Relaxed surfaces of HfTeSe (P21/m)

Miller indices refer to the conventional cell with roughly a = 6.7 Å, b = 3.9 Å, c = 6.7 Å, beta = 92.0°. A slab's termination, or an adsorbate's site, needn't be the most stable one. Unless it was free, the lattice is the bulk crystal's, which may come from another functional.

A (001) slab (4 Hf, 4 Se and 4 Te atoms), relaxed in r2SCAN+D4:
12
Lattice="3.8805 0 0 0 6.7091 0 0 0 25.2826" pbc="T T F"
Te 2.91 4.14 7.479
Se 0.97 0.812 7.756
Hf 2.91 1.857 9.246
Hf 0.97 5.326 9.279
Se 2.91 6.371 10.773
Te 0.97 3.041 11.038
Te 2.91 4.403 14.244
Se 0.97 1.073 14.509
Hf 2.91 2.118 16.004
Hf 0.97 5.587 16.036
Se 2.91 6.632 17.526
Te 0.97 3.304 17.803
